Relaxed structures from a DFT study of an adlayer of RuCp on Ru(10-11)

They can include metastable forms and reference structures, such as a clean host or a free molecule. Learned potentials proposed many of the starting structures, and made any amorphous part.

A slab (C20H20Ru60), relaxed in rev-vdW-DF2 with the first 28 atoms held:
100
Lattice="9.7555 0 0 -4.8777 9.4871 0 0 0 25" pbc="T T F"
Ru 3.493 0 6
Ru 8.371 1.355 6
Ru 3.493 2.711 6
Ru -1.385 4.066 6
Ru 3.493 5.421 6
Ru -1.385 6.777 6
Ru 3.493 8.132 6
Ru 0.866 0 6.343
Ru 5.743 1.355 6.343
Ru 0.866 2.711 6.343
Ru 5.744 4.066 6.343
Ru 0.866 5.421 6.343
Ru 5.744 6.777 6.343
Ru 0.866 8.132 6.343
Ru 7.241 0 8.058
Ru 2.363 1.355 8.058
Ru 7.241 2.711 8.058
Ru 2.363 4.066 8.058
Ru -2.515 5.421 8.058
Ru 2.363 6.777 8.058
Ru -2.515 8.132 8.058
Ru 4.614 0 8.401
Ru -0.264 1.355 8.401
Ru 4.614 2.711 8.401
Ru -0.264 4.066 8.401
Ru 4.614 5.421 8.401
Ru -0.264 6.777 8.401
Ru 4.614 8.132 8.401
Ru 1.235 0.018 10.113
Ru 6.123 1.359 10.107
Ru 6.121 4.072 10.099
Ru 1.233 5.42 10.127
Ru 6.093 6.78 10.144
Ru 1.224 8.133 10.149
Ru 1.213 2.712 10.161
Ru 8.373 0.013 10.487
Ru 3.495 1.341 10.471
Ru -1.388 2.711 10.503
Ru 3.482 4.085 10.487
Ru -1.392 5.424 10.478
Ru 3.466 6.767 10.508
Ru -1.41 8.149 10.501
Ru 5.03 2.716 12.107
Ru 5.021 8.127 12.149
Ru 0.118 4.037 12.23
Ru 4.969 5.462 12.201
Ru 0.148 6.795 12.159
Ru 0.109 9.467 12.184
Ru 0.134 1.405 12.276
Ru 7.219 1.254 12.422
Ru 2.429 2.718 12.39
Ru 7.202 4.187 12.413
Ru 2.36 0.039 12.488
Ru 2.342 5.369 12.54
Ru -2.492 6.737 12.476
Ru 2.383 8.184 12.482
Ru 3.799 6.88 14.075
Ru -1.09 8.081 14.061
Ru 8.308 2.771 14.151
H 5.262 2.598 14.489
Ru 1.093 3.015 14.454
H -4.187 9.1 14.848
H 3.375 1.283 14.915
H 3.793 3.975 14.933
H -3.273 6.631 15.021
C 6.177 2.687 15.073
H 0.483 5.821 15.097
H 1.611 8.236 15.079
H 6.478 4.877 15.213
C 5.061 8.275 15.342
H 6.691 0.566 15.374
C 5.54 6.939 15.45
C 2.804 2.025 15.464
C 3.032 3.432 15.48
C 6.819 3.889 15.472
C 0.046 6.731 15.502
C 0.632 8.032 15.492
C 6.942 1.596 15.559
C 3.783 8.308 15.947
C 4.569 6.156 16.142
C -1.25 6.862 16.059
C -0.301 8.955 16.05
H 3.164 9.177 16.064
H 4.739 0.523 16.233
C 1.647 1.759 16.266
C 8.025 2.116 16.325
C -1.805 3.541 16.267
C 2.006 4.033 16.272
H -1.942 6.058 16.255
H 4.664 5.118 16.441
C 3.471 7.01 16.43
C -1.479 8.231 16.375
H 1.215 0.785 16.469
H 1.892 5.087 16.479
C 1.184 2.997 16.783
H -1.141 4.245 16.753
H -2.377 8.629 16.837
H 8.756 1.526 16.866
H 2.57 6.763 16.982
H 0.362 3.131 17.476

A slab (C20H20Ru60), relaxed in rev-vdW-DF2 with the first 28 atoms held:
100
Lattice="9.7555 0 0 -4.8777 9.4871 0 0 0 25" pbc="T T F"
Ru 3.493 0 6
Ru 8.371 1.355 6
Ru 3.493 2.711 6
Ru -1.385 4.066 6
Ru 3.493 5.421 6
Ru -1.385 6.777 6
Ru 3.493 8.132 6
Ru 0.866 0 6.343
Ru 5.743 1.355 6.343
Ru 0.866 2.711 6.343
Ru 5.744 4.066 6.343
Ru 0.866 5.421 6.343
Ru 5.744 6.777 6.343
Ru 0.866 8.132 6.343
Ru 7.241 0 8.058
Ru 2.363 1.355 8.058
Ru 7.241 2.711 8.058
Ru 2.363 4.066 8.058
Ru -2.515 5.421 8.058
Ru 2.363 6.777 8.058
Ru -2.515 8.132 8.058
Ru 4.614 0 8.401
Ru -0.264 1.355 8.401
Ru 4.614 2.711 8.401
Ru -0.264 4.066 8.401
Ru 4.614 5.421 8.401
Ru -0.264 6.777 8.401
Ru 4.614 8.132 8.401
Ru 1.232 -0.001 10.131
Ru 6.126 1.364 10.083
Ru 1.251 5.422 10.081
Ru 6.11 6.785 10.129
Ru 1.212 8.138 10.133
Ru 1.221 2.703 10.161
Ru 6.102 4.084 10.165
Ru 3.511 1.375 10.449
Ru -1.362 5.402 10.442
Ru 8.363 0.005 10.503
Ru 8.358 2.709 10.516
Ru 3.484 4.074 10.514
Ru 3.491 6.777 10.51
Ru -1.414 8.137 10.475
Ru 4.962 0.02 12.141
Ru 0.084 6.759 12.126
Ru 0.09 1.379 12.247
Ru 5.009 2.729 12.178
Ru 0.132 4.056 12.182
Ru 5.02 8.136 12.172
Ru 4.968 5.405 12.255
Ru 2.325 8.134 12.407
Ru 2.348 0.037 12.524
Ru 7.217 1.319 12.456
Ru 2.383 2.595 12.452
Ru 7.264 4.186 12.453
Ru 2.34 5.463 12.459
Ru -2.524 6.748 12.522
Ru -1.257 2.773 14.078
Ru 3.591 3.992 14.083
Ru -0.889 8.122 14.086
Ru -3.516 8.085 14.432
H 2.221 8.05 14.505
H 3.741 9.422 14.861
H 3.813 6.689 14.963
C 1.229 8.086 14.979
H 2.151 1.62 15.089
H 5.859 2.659 15.066
H 0.964 4.011 15.125
H 6.933 5.092 15.061
H 5.74 0.777 15.182
H 0.769 5.929 15.197
C 0.51 6.948 15.442
C 4.418 8.809 15.446
C 0.562 9.258 15.433
C 2.567 2.535 15.506
C 6.821 2.886 15.501
C 1.943 3.819 15.539
C 7.39 4.194 15.477
C 4.455 7.377 15.504
C 7.746 2.001 16.132
C 3.846 2.676 16.1
C -1.091 4.106 16.091
C 2.844 4.741 16.151
C -0.592 7.414 16.214
C -0.56 8.849 16.206
C -4.262 9.306 16.238
H 4.555 1.884 16.285
H -0.414 4.923 16.282
C 5.558 7.004 16.332
H 0.871 0.857 16.396
H 7.588 0.954 16.364
H 2.643 5.78 16.385
C -0.864 2.764 16.484
C 4.028 4.028 16.48
H 5.874 6 16.581
H 3.622 0.024 16.707
H -1.315 6.791 16.726
C -3.573 8.195 16.784
H 0.013 2.42 17.018
H 4.903 4.414 16.989
H -2.729 8.246 17.464

A slab (C20H20Ru60), relaxed in rev-vdW-DF2 with the first 28 atoms held:
100
Lattice="9.7555 0 0 -4.8777 9.4871 0 0 0 25" pbc="T T F"
Ru 3.493 0 6
Ru 8.371 1.355 6
Ru 3.493 2.711 6
Ru -1.385 4.066 6
Ru 3.493 5.421 6
Ru -1.385 6.777 6
Ru 3.493 8.132 6
Ru 0.866 0 6.343
Ru 5.743 1.355 6.343
Ru 0.866 2.711 6.343
Ru 5.744 4.066 6.343
Ru 0.866 5.421 6.343
Ru 5.744 6.777 6.343
Ru 0.866 8.132 6.343
Ru 7.241 0 8.058
Ru 2.363 1.355 8.058
Ru 7.241 2.711 8.058
Ru 2.363 4.066 8.058
Ru -2.515 5.421 8.058
Ru 2.363 6.777 8.058
Ru -2.515 8.132 8.058
Ru 4.614 0 8.401
Ru -0.264 1.355 8.401
Ru 4.614 2.711 8.401
Ru -0.264 4.066 8.401
Ru 4.614 5.421 8.401
Ru -0.264 6.777 8.401
Ru 4.614 8.132 8.401
Ru 1.232 0.017 10.125
Ru 6.116 1.359 10.102
Ru 6.124 4.074 10.105
Ru 1.232 5.418 10.116
Ru 6.097 6.786 10.146
Ru 1.217 8.138 10.147
Ru 1.211 2.723 10.162
Ru 8.365 0.007 10.48
Ru 3.484 1.349 10.487
Ru -1.389 2.718 10.502
Ru 3.491 4.093 10.472
Ru -1.387 5.418 10.484
Ru 3.467 6.769 10.507
Ru -1.414 8.153 10.502
Ru 5.029 2.717 12.107
Ru 0.139 6.795 12.143
Ru 0.113 1.399 12.239
Ru 4.98 5.449 12.194
Ru 5.026 8.126 12.165
Ru 0.092 9.453 12.193
Ru 0.135 4.03 12.266
Ru 7.199 1.246 12.412
Ru 2.427 2.712 12.392
Ru 7.219 4.181 12.421
Ru 2.342 0.067 12.534
Ru 2.359 5.401 12.492
Ru -2.497 6.734 12.48
Ru 2.385 8.183 12.477
Ru 8.301 2.671 14.15
Ru 3.815 6.85 14.064
Ru -1.111 8.045 14.073
Ru 1.082 2.489 14.457
H 5.249 2.892 14.474
H 3.781 1.517 14.924
H 3.371 4.209 14.949
H 0.682 5.847 14.858
H 1.583 8.327 14.979
C 6.164 2.796 15.059
H -3.261 6.743 15.127
H -4.42 9.146 15.096
H 6.441 0.603 15.223
H 6.704 4.915 15.334
C 0.176 6.677 15.345
C 0.648 8.019 15.425
C 6.791 1.591 15.473
C 3.02 2.053 15.479
C 2.796 3.46 15.486
C 6.94 3.883 15.536
C 5.508 6.941 15.524
C 4.905 8.234 15.506
C -1.095 6.648 15.967
C 3.603 8.095 16.048
H -1.709 5.778 16.111
C 4.577 6.014 16.079
C -0.317 8.806 16.12
H 2.9 8.894 16.221
C 1.992 1.44 16.258
C 7.922 1.933 16.27
C 8.013 3.358 16.314
C 1.638 3.716 16.289
H 4.751 4.963 16.277
H 1.876 0.383 16.446
H 4.651 0.361 16.403
C 3.386 6.729 16.379
C -1.407 7.952 16.434
H 1.208 4.687 16.508
H 8.576 1.227 16.767
C 1.17 2.47 16.784
H 2.486 6.327 16.832
H -1.007 3.943 16.853
H -2.301 8.204 16.994
H 0.345 2.326 17.471
